Relaxed structures: Fm-3m Al(110) on Fm-3m Co2MnGa(110)

2 cells of Al(110) on 1 of Co2MnGa(110), with [001] along [1-10]; the film is strained by +0.6% and +0.6% in the plane and −0.2% along its normal. The learned potential PET-MAD placed the film on the substrate, for up to three pairs of terminations. DFT then relaxed up to 6 Å on each side of the interface, with the rest of the substrate held and the rest of the film rigid, and the same atoms of each slab alone.

The interface (Al18Co12Ga6Mn6), relaxed in r2SCAN+rVV10:
42
Lattice="4.0022 0 0 0 5.6599 0 0 0 36" pbc="T T F"
Ga 2.001 0 6.504
Co 0 1.415 6.504
Mn 2.001 2.83 6.504
Co 0 4.245 6.504
Mn 0 0 8.505
Co 2.001 1.415 8.505
Ga 0 2.83 8.505
Co 2.001 4.245 8.505
Ga 2.001 0 10.507
Co 0 1.415 10.507
Mn 2.001 2.83 10.507
Co 0 4.245 10.507
Mn 0 0 12.502
Co 2.001 1.407 12.504
Ga 0 2.83 12.513
Co 2.001 4.253 12.504
Ga 2.001 0 14.512
Co 0 1.4 14.52
Mn 2.001 2.83 14.473
Co 0 4.259 14.52
Co 2.001 1.457 16.528
Ga 0 2.83 16.457
Co 2.001 4.203 16.528
Mn 0 0 16.587
Al 2.002 0 18.423
Al 2.002 2.83 18.459
Al 0.001 1.409 19.766
Al 0.001 4.252 19.767
Al 2.002 0.001 21.208
Al 2.002 2.831 21.22
Al 0.001 1.417 22.619
Al 0.001 4.245 22.619
Al 2.002 0.002 24.103
Al 2.002 2.832 24.103
Al 4.001 1.414 25.536
Al 4.001 4.244 25.536
Al 2.002 2.827 26.899
Al 2.002 5.657 26.899
Al 0 1.405 28.366
Al 0 4.235 28.366
Al 2.001 2.818 29.668
Al 2.001 5.648 29.668

The strained slab of Fm-3m Al(110) alone (Al18), relaxed in r2SCAN+rVV10:
18
Lattice="4.0022 0 0 0 5.6599 0 0 0 25.6" pbc="T T F"
Al 2.005 0.005 7.15
Al 2.005 2.835 7.15
Al 0.004 1.42 8.437
Al 0.004 4.25 8.437
Al 2.005 0.006 9.92
Al 2.005 2.836 9.92
Al 0.004 1.422 11.313
Al 0.004 4.252 11.313
Al 2.005 0.009 12.794
Al 2.005 2.839 12.794
Al 0.002 1.421 14.226
Al 0.002 4.252 14.226
Al 2.004 0.005 15.589
Al 2.004 2.835 15.589
Al 0.003 1.412 17.056
Al 0.003 4.242 17.056
Al 2.004 2.825 18.358
Al 2.004 5.655 18.358
